Relaxed structures from a DFT study of the etch step (*O)2SiCl2 + Cl2(g) → (*O)SiCl3 + *OCl (Cl2 breaking the Si-O back bond) on α-quartz SiO2(0001) with 9.7 geminal silanols per nm²

They can include metastable forms, forms that only their symmetry keeps from distorting, and reference structures, such as a clean host or a free molecule. Many lattices were held, and may come from another functional. Learned potentials proposed many of the starting structures, and made any amorphous part.

A slab (4 Cl, 26 H, 82 O and 35 Si atoms), relaxed in r2SCAN+rVV10 with the first 56 atoms held:
147
Lattice="12.8783 0 0 -6.4392 11.153 0 0 0 25" pbc="T T F"
O 4.898 0.035 6
H 0.004 0.703 6.009
O 0.299 1.628 6
H 8.283 2.296 6.009
O 8.578 3.222 6
H 3.683 3.89 6.009
O 3.978 4.815 6
H -0.916 5.483 6.009
O -0.621 6.408 6
H 7.363 7.076 6.009
O 7.658 8.001 6
H 2.764 8.669 6.009
O 3.058 9.595 6
H -1.836 10.263 6.009
H 6.634 0.006 6.192
H 2.035 1.599 6.192
H 10.314 3.192 6.192
H 5.714 4.786 6.192
H 1.115 6.379 6.192
H -3.484 7.972 6.192
H 4.794 9.565 6.192
O 7.541 0.274 6.441
O 2.942 1.867 6.441
O -1.658 3.46 6.441
O 6.621 5.054 6.441
O 2.022 6.647 6.441
O -2.578 8.24 6.441
O 5.701 9.833 6.441
Si 4.106 0.968 7.098
Si -0.493 2.562 7.098
Si 7.786 4.155 7.098
Si 3.186 5.748 7.098
Si -1.413 7.342 7.098
Si 6.866 8.935 7.098
Si 2.267 10.528 7.098
O 9.677 0.514 7.697
O 5.077 2.107 7.697
O 0.478 3.7 7.697
O 8.757 5.293 7.697
O 4.157 6.887 7.697
O -0.442 8.48 7.697
O -5.042 10.073 7.697
O -0.869 1.538 8.291
O 7.41 3.131 8.291
O 2.81 4.724 8.291
O -1.789 6.317 8.291
O 6.49 7.911 8.291
O 1.891 9.504 8.291
O -2.709 11.097 8.291
Si 10.744 0.739 8.89
Si 6.144 2.333 8.89
Si 1.545 3.926 8.89
Si -3.054 5.519 8.89
Si 5.224 7.113 8.89
Si 0.625 8.706 8.89
Si -3.974 10.299 8.89
O 4.823 10.468 9.441
O 6.526 0.907 9.541
O 10.309 4.091 9.46
O 5.711 5.694 9.456
O 1.087 7.288 9.48
O -3.468 8.878 9.453
O 2.022 2.537 9.58
O 10.067 1.565 10.099
O 5.475 3.184 10.089
O 0.848 4.781 10.082
O 9.173 6.348 10.104
O 4.517 7.938 10.081
O -0.071 9.539 10.102
O -4.641 11.142 10.09
Si 4.483 9.446 10.642
Si 10.051 3.071 10.687
Si 5.451 4.678 10.681
Si 0.824 6.267 10.703
Si -3.728 7.854 10.671
Si 1.756 1.455 10.765
Si -0.145 11.015 10.759
O 3.022 9.736 11.24
O 7.659 8.055 11.267
O 0.295 1.62 11.439
O 8.6 3.306 11.356
O 3.998 4.883 11.356
O -0.595 6.496 11.444
O 4.883 0.01 11.564
O 7.458 0.124 11.849
O -1.667 3.308 11.783
O 6.611 4.963 11.768
O 2.001 6.527 11.783
O -2.605 8.122 11.797
O 5.585 9.628 11.809
O 2.87 1.609 11.943
Si 7.916 4.296 12.438
Si 3.294 5.843 12.448
Si 6.916 8.936 12.38
Si 2.366 10.617 12.425
Si -0.423 2.595 12.519
Si -1.325 7.463 12.524
Si 4.198 1.019 12.637
O -4.833 10.091 12.742
O 9.831 0.584 12.948
O 9.002 5.38 12.927
O 5.269 2.186 12.973
O 0.69 3.668 12.994
O 4.371 6.922 12.96
O -0.264 8.563 13.055
O 6.562 8.125 13.718
O 2.04 9.659 13.679
O -0.947 1.823 13.835
O 7.438 3.501 13.756
O 2.823 5.014 13.751
O -1.822 6.69 13.848
O 3.867 0.373 14.121
Cl -5.356 10.887 14.128
Si 6.227 2.556 14.233
Si 5.3 7.262 14.249
Si 10.626 0.981 14.313
Si 1.568 4.144 14.263
Si -2.993 5.649 14.275
Si 0.798 8.82 14.257
O -2.091 4.407 14.805
O 7.053 1.313 14.863
O 1.463 7.515 14.932
O 6.02 6.012 14.968
O 2.358 2.972 15.073
H 10.337 3.57 15.078
H -0.375 4.816 15.145
H 1.009 6.662 15.112
H 4.5 9.96 15.141
H 6.694 0.461 15.174
H 8.778 1.829 15.23
O 9.732 2.036 15.18
O 0.589 5.009 15.239
H 5.624 5.137 15.164
O 4.634 10.92 15.247
H 4.36 3.25 15.294
O 5.319 3.42 15.287
H 7.96 6.214 15.289
H 3.45 7.957 15.273
O 4.397 8.183 15.251
O 8.921 6.205 15.439
O 0.131 9.81 15.375
Si -2.997 11.08 15.615
H 1.872 2.449 15.726
Cl -3.023 9.062 15.729
H -0.515 9.439 15.985
Cl 1.777 0.566 16.724
Cl 4.848 0.636 16.925
